Relaxed structures from a DFT study of interstitial Li at the threading edge (a-type) dislocation in GaN (P63mc)

They can include metastable forms and reference structures, such as a clean host or a free molecule. Learned potentials proposed many of the starting structures, and made any amorphous part.

The defect in the dipole's cell (Ga340LiN340, charge +1), relaxed in r2SCAN:
681
Lattice="27.1054 0 -0.0001 1.511 27.6512 -0.0001 0 0 10.3674" pbc="T T T"
Ga 16.186 1.618 0.001
Ga 19.52 1.558 0.002
Ga 22.862 1.608 0.001
Ga 12.816 1.772 0
Ga 26.25 1.757 0
Ga 2.557 1.936 0
Ga 9.425 1.948 -0.001
Ga 4.122 4.736 0
Ga 7.866 4.754 0
Ga 17.973 9.807 0
Ga 21.074 9.772 0
Ga 24.166 9.85 0
Ga 14.909 9.944 -0.001
Ga 27.196 10.044 -0.001
Ga 11.894 10.131 -0.001
Ga 19.518 12.54 0
Ga 22.581 12.562 0
Ga 16.495 12.691 0
Ga 13.5 12.896 -0.001
Ga 18.05 15.417 -0.001
Ga 15.076 15.661 0.001
Ga 26.983 15.764 0
Ga 12.078 15.862 0.002
Ga 2.897 15.972 0.001
Ga 9.046 16.014 0.001
Ga 5.97 16.055 0
Ga 16.728 18.411 0.008
Ga 25.333 18.471 0.008
Ga 13.697 18.604 0.005
Ga 1.275 18.681 0.005
Ga 10.622 18.746 0.003
Ga 4.379 18.795 0.002
Ga 7.507 18.815 0.002
Ga 15.565 21.287 0.002
Ga 26.51 21.334 0.002
Ga 12.334 21.448 0.001
Ga 2.659 21.489 0.001
Ga 9.116 21.542 0
Ga 5.893 21.558 0
Ga 21.031 23.698 0.014
Ga 24.559 23.922 0
Ga 14.136 24.08 0.001
Ga 27.955 24.104 0.001
Ga 4.2 24.245 0
Ga 10.805 24.229 0
Ga 7.506 24.286 0
Ga 19.341 26.499 0.007
Ga 22.723 26.501 0.008
Ga 15.934 26.667 0.003
Ga 26.145 26.671 0.004
Ga 2.446 26.845 0.002
Ga 12.55 26.841 0.001
Ga 5.836 26.995 0
Ga 9.174 26.994 -0.001
N 5.212 7.795 1.949
N 17.977 9.816 1.945
N 21.077 9.779 1.944
N 24.171 9.858 1.943
N 14.906 9.956 1.946
N 11.877 10.146 1.944
N 27.211 10.054 1.941
N 3.035 10.376 1.922
N 8.943 10.419 1.923
N 5.988 10.65 1.898
N 19.526 12.559 1.935
N 22.574 12.581 1.935
N 16.503 12.706 1.941
N 25.582 12.776 1.938
N 13.509 12.917 1.944
N 1.436 13.067 1.936
N 10.533 13.137 1.937
N 4.438 13.294 1.928
N 7.526 13.315 1.928
N 21.037 15.287 1.918
N 18.047 15.429 1.932
N 24.022 15.472 1.931
N 15.083 15.685 1.945
N 26.974 15.782 1.941
N 12.088 15.881 1.943
N 2.886 15.99 1.939
N 9.058 16.033 1.94
N 5.97 16.07 1.939
N 19.575 18.095 1.904
N 22.485 18.111 1.903
N 16.693 18.439 1.945
N 25.364 18.495 1.943
N 13.684 18.622 1.947
N 1.286 18.695 1.945
N 4.383 18.802 1.946
N 7.51 18.822 1.946
N 10.622 18.758 1.946
N 18.582 21.148 1.931
N 23.471 21.168 1.931
N 19.521 1.531 1.967
N 16.192 1.588 1.967
N 22.857 1.574 1.967
N 12.817 1.747 1.965
N 26.25 1.726 1.965
N 2.56 1.91 1.967
N 9.422 1.925 1.968
N 5.994 2.087 1.974
N 17.881 4.279 1.96
N 21.164 4.265 1.96
N 24.473 4.335 1.96
N 14.586 4.372 1.961
N 0.73 4.495 1.963
N 11.242 4.535 1.964
N 4.168 4.706 1.971
N 7.818 4.726 1.972
N 19.524 7.01 1.953
N 22.734 7.031 1.953
N 16.322 7.075 1.954
N 25.955 7.144 1.953
N 13.12 7.213 1.955
N 2.093 7.36 1.951
N 9.892 7.413 1.952
N 6.78 7.807 1.95
N 15.486 21.301 1.953
N 26.585 21.343 1.953
N 12.313 21.449 1.953
N 2.681 21.485 1.953
N 9.113 21.539 1.953
N 5.899 21.552 1.953
N 21.03 23.62 1.998
N 17.494 23.895 1.968
N 24.575 23.909 1.968
N 14.132 24.064 1.963
N 27.959 24.083 1.963
N 4.199 24.224 1.961
N 10.807 24.212 1.961
N 7.507 24.269 1.961
N 19.35 26.458 1.978
N 22.714 26.458 1.978
N 15.939 26.639 1.968
N 26.142 26.638 1.968
N 2.443 26.814 1.965
N 12.554 26.815 1.965
N 5.831 26.968 1.967
N 9.18 26.968 1.967
Ga 19.899 19.898 2.455
Ga 22.159 19.913 2.453
Ga 17.849 0.681 2.594
Ga 21.193 0.679 2.594
Ga 14.468 0.833 2.594
Ga 24.588 0.83 2.594
Ga 0.89 1.003 2.594
Ga 11.082 1.007 2.594
Ga 4.309 1.172 2.591
Ga 7.679 1.174 2.591
Ga 16.216 3.442 2.592
Ga 19.52 3.385 2.593
Ga 22.832 3.426 2.592
Ga 12.879 3.591 2.592
Ga 26.187 3.567 2.592
Ga 2.484 3.752 2.596
Ga 9.497 3.771 2.596
Ga 5.995 3.967 2.596
Ga 17.907 6.125 2.592
Ga 21.135 6.109 2.592
Ga 14.684 6.219 2.591
Ga 24.375 6.178 2.591
Ga 0.53 6.332 2.59
Ga 11.448 6.379 2.59
Ga 3.819 6.532 2.591
Ga 8.174 6.554 2.592
Ga 19.519 8.848 2.593
Ga 16.4 8.917 2.594
Ga 22.65 8.868 2.593
Ga 25.758 8.98 2.594
Ga 13.322 9.058 2.594
Ga 1.701 9.186 2.595
Ga 10.29 9.246 2.595
Ga 4.611 9.552 2.587
Ga 7.378 9.57 2.587
Ga 17.978 11.646 2.593
Ga 21.057 11.605 2.592
Ga 24.133 11.687 2.592
Ga 14.943 11.798 2.593
Ga 27.154 11.894 2.591
Ga 11.945 11.997 2.591
Ga 3.009 12.196 2.59
Ga 8.972 12.24 2.59
Ga 5.988 12.405 2.59
Ga 19.509 14.37 2.59
Ga 22.577 14.391 2.589
Ga 16.496 14.535 2.591
Ga 25.585 14.602 2.59
Ga 13.521 14.763 2.591
Ga 1.441 14.895 2.591
Ga 10.528 14.967 2.591
Ga 4.448 15.096 2.593
Ga 7.507 15.118 2.592
Ga 21.036 17.071 2.576
Ga 18.05 17.24 2.588
Ga 24.021 17.281 2.588
Ga 15.123 17.527 2.593
Ga 26.944 17.614 2.593
Ga 12.111 17.716 2.592
Ga 2.865 17.811 2.593
Ga 5.953 17.889 2.592
Ga 9.051 17.855 2.592
Ga 16.967 20.258 2.586
Ga 25.097 20.308 2.586
Ga 1.127 20.516 2.588
Ga 13.848 20.451 2.588
Ga 4.311 20.628 2.59
Ga 7.504 20.65 2.59
Ga 10.687 20.587 2.589
Ga 19.102 22.933 2.562
Ga 22.96 22.951 2.564
Ga 15.742 23.12 2.589
Ga 26.336 23.157 2.59
Ga 2.569 23.312 2.59
Ga 12.426 23.28 2.589
Ga 5.866 23.385 2.59
Ga 9.142 23.372 2.59
Ga 21.031 25.547 2.592
Ga 17.592 25.733 2.594
Ga 24.479 25.744 2.594
Ga 14.2 25.9 2.592
Ga 27.89 25.916 2.593
Ga 4.17 26.064 2.591
Ga 7.506 26.113 2.591
Ga 10.834 26.054 2.591
Li 21.024 21.643 3.96
N 17.912 6.129 4.545
N 21.128 6.115 4.545
N 14.71 6.218 4.544
N 24.349 6.183 4.543
N 0.448 6.323 4.54
N 11.534 6.364 4.54
N 3.561 6.489 4.52
N 8.438 6.509 4.521
N 19.516 8.844 4.537
N 16.403 8.907 4.537
N 22.644 8.864 4.536
N 13.341 9.042 4.536
N 25.741 8.97 4.534
N 1.662 9.166 4.53
N 10.333 9.222 4.532
N 4.539 9.537 4.499
N 7.454 9.554 4.5
N 17.969 11.633 4.532
N 21.056 11.597 4.531
N 24.14 11.675 4.53
N 14.938 11.783 4.534
N 27.158 11.881 4.531
N 11.942 11.977 4.535
N 3.005 12.191 4.521
N 8.979 12.234 4.522
N 5.99 12.37 4.51
N 19.501 14.353 4.521
N 22.587 14.374 4.52
N 16.493 14.528 4.53
N 25.591 14.597 4.528
N 13.515 14.745 4.536
N 1.446 14.887 4.53
N 10.522 14.957 4.532
N 4.454 15.081 4.527
N 7.5 15.102 4.527
N 21.038 17.025 4.494
N 18.082 17.248 4.517
N 23.992 17.292 4.516
N 15.143 17.515 4.538
N 26.926 17.608 4.535
N 12.117 17.707 4.539
N 2.859 17.804 4.536
N 9.048 17.847 4.537
N 5.949 17.884 4.536
N 20.233 19.872 4.545
N 21.827 19.883 4.544
N 17.111 20.246 4.548
N 24.957 20.299 4.547
N 13.897 20.449 4.548
N 28.185 20.519 4.547
N 4.296 20.633 4.545
N 10.701 20.589 4.546
N 7.502 20.654 4.545
N 17.844 0.706 4.561
N 21.198 0.706 4.561
N 14.472 0.849 4.558
N 24.583 0.851 4.558
N 0.886 1.029 4.558
N 11.086 1.028 4.558
N 4.312 1.204 4.562
N 7.676 1.204 4.562
N 19.519 3.4 4.554
N 22.83 3.445 4.553
N 16.216 3.457 4.553
N 12.889 3.603 4.553
N 26.177 3.584 4.553
N 2.47 3.765 4.56
N 9.512 3.78 4.56
N 5.995 4.026 4.573
N 19.256 22.897 4.554
N 22.81 22.917 4.554
N 15.787 23.126 4.559
N 26.293 23.167 4.558
N 2.554 23.33 4.554
N 12.44 23.293 4.554
N 5.862 23.4 4.552
N 9.144 23.386 4.552
N 21.032 25.61 4.573
N 17.61 25.734 4.563
N 24.461 25.75 4.562
N 14.208 25.918 4.558
N 27.881 25.939 4.557
N 4.169 26.091 4.557
N 7.505 26.134 4.556
N 10.834 26.077 4.557
Ga 4.885 7.713 5.084
Ga 7.111 7.729 5.085
Ga 16.184 1.622 5.185
Ga 19.52 1.563 5.186
Ga 22.864 1.612 5.185
Ga 12.817 1.772 5.184
Ga 26.25 1.756 5.184
Ga 2.557 1.936 5.184
Ga 9.425 1.948 5.183
Ga 5.995 2.122 5.18
Ga 17.88 4.297 5.182
Ga 21.163 4.285 5.182
Ga 14.59 4.389 5.18
Ga 24.468 4.357 5.18
Ga 0.712 4.51 5.177
Ga 11.261 4.546 5.177
Ga 4.122 4.735 5.183
Ga 7.866 4.753 5.184
Ga 19.522 7.016 5.181
Ga 22.721 7.037 5.181
Ga 16.333 7.078 5.181
Ga 25.912 7.147 5.178
Ga 13.165 7.212 5.178
Ga 1.947 7.352 5.178
Ga 10.042 7.401 5.178
Ga 17.973 9.808 5.184
Ga 21.074 9.773 5.184
Ga 14.909 9.945 5.183
Ga 24.166 9.851 5.184
Ga 27.196 10.044 5.183
Ga 11.894 10.131 5.183
Ga 3.014 10.374 5.177
Ga 8.968 10.415 5.177
Ga 5.99 10.573 5.165
Ga 19.519 12.543 5.184
Ga 22.58 12.565 5.184
Ga 16.495 12.692 5.184
Ga 25.59 12.763 5.183
Ga 13.499 12.895 5.183
Ga 1.446 13.055 5.181
Ga 10.526 13.123 5.182
Ga 4.453 13.264 5.181
Ga 7.514 13.285 5.181
Ga 21.038 15.257 5.182
Ga 18.05 15.418 5.184
Ga 24.022 15.462 5.184
Ga 15.075 15.66 5.185
Ga 26.985 15.762 5.185
Ga 12.078 15.862 5.185
Ga 2.898 15.971 5.185
Ga 9.046 16.014 5.185
Ga 5.97 16.054 5.184
Ga 19.641 18.089 5.186
Ga 22.422 18.106 5.186
Ga 16.721 18.405 5.194
Ga 25.339 18.466 5.194
Ga 13.694 18.603 5.189
Ga 1.277 18.68 5.189
Ga 10.621 18.746 5.187
Ga 4.38 18.795 5.186
Ga 7.507 18.815 5.186
Ga 18.761 21.096 5.226
Ga 23.298 21.121 5.225
Ga 15.551 21.287 5.188
Ga 26.523 21.333 5.189
Ga 12.331 21.448 5.185
Ga 2.662 21.489 5.185
Ga 9.115 21.542 5.184
Ga 5.894 21.558 5.184
Ga 17.519 23.9 5.193
Ga 24.553 23.919 5.194
Ga 14.137 24.081 5.187
Ga 27.954 24.105 5.188
Ga 4.199 24.245 5.184
Ga 10.805 24.229 5.184
Ga 7.506 24.286 5.184
Ga 19.336 26.516 5.193
Ga 22.729 26.518 5.193
Ga 15.935 26.665 5.189
Ga 26.145 26.669 5.189
Ga 2.446 26.845 5.186
Ga 12.55 26.841 5.186
Ga 5.836 26.995 5.183
Ga 9.174 26.994 5.183
Ga 21.032 23.801 5.261
N 12.818 1.746 7.149
N 26.25 1.726 7.149
N 17.881 4.28 7.144
N 21.165 4.266 7.144
N 24.473 4.336 7.144
N 14.585 4.373 7.145
N 0.73 4.494 7.146
N 11.242 4.535 7.147
N 19.524 7.011 7.137
N 22.734 7.032 7.136
N 16.322 7.075 7.137
N 25.955 7.145 7.137
N 13.12 7.214 7.138
N 2.093 7.36 7.134
N 9.892 7.413 7.136
N 5.212 7.795 7.133
N 6.78 7.806 7.134
N 17.977 9.817 7.129
N 21.078 9.78 7.127
N 24.17 9.86 7.127
N 14.906 9.956 7.13
N 11.877 10.146 7.128
N 27.211 10.055 7.125
N 3.035 10.376 7.106
N 8.943 10.419 7.106
N 5.988 10.65 7.082
N 19.526 12.562 7.119
N 22.573 12.584 7.118
N 16.503 12.707 7.125
N 25.581 12.777 7.122
N 13.509 12.917 7.128
N 1.436 13.067 7.12
N 10.533 13.137 7.121
N 4.438 13.294 7.112
N 7.526 13.315 7.112
N 21.037 15.296 7.101
N 18.047 15.432 7.116
N 24.022 15.474 7.114
N 15.083 15.685 7.128
N 26.974 15.783 7.125
N 12.088 15.881 7.127
N 2.886 15.99 7.123
N 9.058 16.033 7.124
N 5.97 16.07 7.123
N 19.572 18.117 7.095
N 22.488 18.134 7.095
N 16.69 18.439 7.128
N 25.367 18.496 7.127
N 13.683 18.622 7.131
N 1.286 18.695 7.129
N 4.383 18.802 7.129
N 7.51 18.822 7.13
N 10.622 18.758 7.13
N 18.577 21.154 7.14
N 23.476 21.175 7.14
N 15.487 21.299 7.137
N 26.584 21.341 7.137
N 12.313 21.449 7.137
N 2.68 21.484 7.137
N 9.113 21.539 7.137
N 5.899 21.552 7.137
N 14.136 24.063 7.147
N 27.956 24.082 7.147
N 4.198 24.224 7.145
N 10.808 24.212 7.145
N 7.507 24.269 7.145
N 2.442 26.814 7.149
N 12.555 26.815 7.149
N 19.521 1.534 7.151
N 16.191 1.59 7.151
N 22.858 1.577 7.151
N 2.559 1.909 7.151
N 9.422 1.925 7.151
N 5.995 2.087 7.157
N 4.168 4.706 7.155
N 7.818 4.726 7.156
N 21.031 23.657 7.199
N 17.517 23.885 7.153
N 24.553 23.9 7.153
N 19.351 26.466 7.162
N 22.714 26.466 7.162
N 15.941 26.637 7.152
N 26.139 26.636 7.152
N 5.831 26.968 7.15
N 9.18 26.968 7.151
Ga 19.914 19.936 7.691
Ga 22.143 19.952 7.69
Ga 17.848 0.685 7.781
Ga 21.195 0.684 7.781
Ga 14.469 0.832 7.778
Ga 24.588 0.828 7.778
Ga 0.89 1.002 7.778
Ga 11.083 1.006 7.778
Ga 4.309 1.172 7.775
Ga 7.68 1.174 7.775
Ga 16.215 3.444 7.776
Ga 19.52 3.387 7.777
Ga 22.832 3.428 7.776
Ga 12.879 3.591 7.776
Ga 26.187 3.567 7.776
Ga 2.484 3.752 7.78
Ga 9.498 3.77 7.78
Ga 5.995 3.967 7.78
Ga 17.907 6.126 7.776
Ga 21.135 6.11 7.775
Ga 14.684 6.219 7.775
Ga 24.375 6.178 7.775
Ga 0.53 6.333 7.773
Ga 11.448 6.379 7.774
Ga 3.819 6.532 7.774
Ga 8.174 6.553 7.776
Ga 19.519 8.849 7.777
Ga 16.401 8.917 7.778
Ga 22.65 8.869 7.777
Ga 25.758 8.981 7.778
Ga 13.322 9.058 7.778
Ga 1.701 9.186 7.778
Ga 10.29 9.246 7.779
Ga 4.611 9.552 7.771
Ga 7.378 9.57 7.771
Ga 17.978 11.648 7.777
Ga 21.057 11.607 7.775
Ga 24.132 11.689 7.776
Ga 14.944 11.798 7.777
Ga 27.153 11.895 7.774
Ga 11.945 11.997 7.775
Ga 3.009 12.196 7.774
Ga 8.972 12.24 7.774
Ga 5.988 12.405 7.773
Ga 19.511 14.375 7.773
Ga 22.575 14.396 7.773
Ga 16.497 14.537 7.775
Ga 25.584 14.604 7.774
Ga 13.521 14.763 7.775
Ga 1.441 14.895 7.775
Ga 10.528 14.967 7.775
Ga 4.448 15.096 7.776
Ga 7.507 15.118 7.776
Ga 21.036 17.087 7.754
Ga 18.054 17.245 7.771
Ga 24.017 17.286 7.77
Ga 15.123 17.527 7.778
Ga 26.944 17.614 7.778
Ga 12.111 17.716 7.776
Ga 2.865 17.811 7.777
Ga 5.954 17.889 7.776
Ga 9.051 17.855 7.776
Ga 16.964 20.255 7.786
Ga 25.1 20.305 7.786
Ga 1.126 20.516 7.775
Ga 13.849 20.451 7.774
Ga 4.311 20.628 7.774
Ga 7.504 20.65 7.774
Ga 10.687 20.587 7.774
Ga 19.15 22.92 7.793
Ga 22.915 22.939 7.793
Ga 15.754 23.12 7.771
Ga 26.326 23.157 7.772
Ga 2.567 23.312 7.773
Ga 12.428 23.28 7.773
Ga 5.866 23.385 7.774
Ga 9.143 23.372 7.774
Ga 21.031 25.571 7.801
Ga 17.596 25.727 7.778
Ga 24.475 25.739 7.778
Ga 14.202 25.899 7.777
Ga 27.889 25.915 7.777
Ga 4.169 26.064 7.775
Ga 7.506 26.112 7.775
Ga 10.835 26.054 7.775
N 17.846 0.698 9.748
N 21.196 0.698 9.747
N 14.471 0.852 9.741
N 24.585 0.853 9.741
N 0.886 1.03 9.742
N 11.085 1.028 9.742
N 4.312 1.204 9.746
N 7.675 1.204 9.746
N 19.519 3.397 9.738
N 22.829 3.443 9.737
N 16.217 3.455 9.737
N 12.888 3.603 9.737
N 26.177 3.585 9.736
N 2.47 3.765 9.744
N 9.512 3.78 9.744
N 17.912 6.128 9.729
N 21.128 6.114 9.729
N 14.71 6.217 9.728
N 24.349 6.182 9.727
N 0.448 6.323 9.723
N 11.534 6.364 9.724
N 3.561 6.489 9.703
N 8.438 6.51 9.704
N 19.516 8.843 9.721
N 16.403 8.906 9.721
N 22.644 8.863 9.72
N 13.341 9.042 9.72
N 25.742 8.969 9.718
N 1.662 9.166 9.713
N 10.333 9.223 9.715
N 4.539 9.537 9.683
N 7.454 9.554 9.684
N 17.968 11.632 9.715
N 21.056 11.595 9.714
N 24.141 11.673 9.714
N 14.938 11.783 9.718
N 27.159 11.88 9.715
N 11.942 11.977 9.718
N 3.005 12.191 9.705
N 8.979 12.234 9.706
N 5.989 12.37 9.693
N 19.499 14.349 9.704
N 22.589 14.37 9.704
N 16.492 14.527 9.714
N 25.592 14.596 9.712
N 13.516 14.746 9.72
N 1.446 14.888 9.714
N 10.522 14.957 9.716
N 4.454 15.081 9.71
N 7.5 15.103 9.711
N 21.038 17.01 9.671
N 18.08 17.244 9.7
N 23.995 17.286 9.699
N 15.146 17.517 9.723
N 26.923 17.609 9.721
N 12.118 17.708 9.723
N 2.858 17.805 9.72
N 9.048 17.847 9.721
N 5.949 17.884 9.72
N 20.245 19.858 9.741
N 21.816 19.868 9.74
N 17.126 20.249 9.737
N 24.941 20.302 9.736
N 13.902 20.45 9.733
N 28.18 20.52 9.732
N 4.294 20.633 9.729
N 10.702 20.589 9.73
N 7.502 20.655 9.729
N 15.78 23.129 9.74
N 26.299 23.17 9.74
N 2.555 23.33 9.737
N 12.438 23.293 9.737
N 5.862 23.4 9.735
N 9.144 23.386 9.735
N 17.602 25.742 9.745
N 24.468 25.757 9.745
N 14.207 25.919 9.742
N 27.883 25.94 9.742
N 4.17 26.091 9.741
N 7.505 26.134 9.739
N 10.833 26.077 9.741
N 5.995 4.026 9.756
N 19.203 22.939 9.76
N 22.863 22.959 9.76
N 21.032 25.579 9.77
Ga 4.885 7.713 10.267
Ga 7.111 7.73 10.269
Ga 5.99 10.573 10.349
Ga 5.995 2.123 10.364
Ga 17.881 4.296 10.366
Ga 21.163 4.283 10.366
Ga 14.59 4.388 10.364
Ga 24.467 4.356 10.364
Ga 0.712 4.51 10.361
Ga 11.261 4.547 10.361
Ga 19.522 7.015 10.365
Ga 22.72 7.036 10.364
Ga 16.333 7.077 10.364
Ga 25.912 7.146 10.362
Ga 13.165 7.211 10.362
Ga 1.947 7.352 10.362
Ga 10.042 7.402 10.362
Ga 3.014 10.374 10.361
Ga 8.968 10.415 10.361
Ga 25.59 12.762 10.366
Ga 1.446 13.055 10.365
Ga 10.526 13.123 10.366
Ga 4.453 13.264 10.364
Ga 7.514 13.285 10.365
Ga 21.038 15.25 10.364
Ga 24.022 15.46 10.366
Ga 19.646 18.083 10.353
Ga 22.418 18.1 10.353
Ga 18.835 21.111 10.362
Ga 23.224 21.133 10.361
Ga 17.511 23.904 10.366
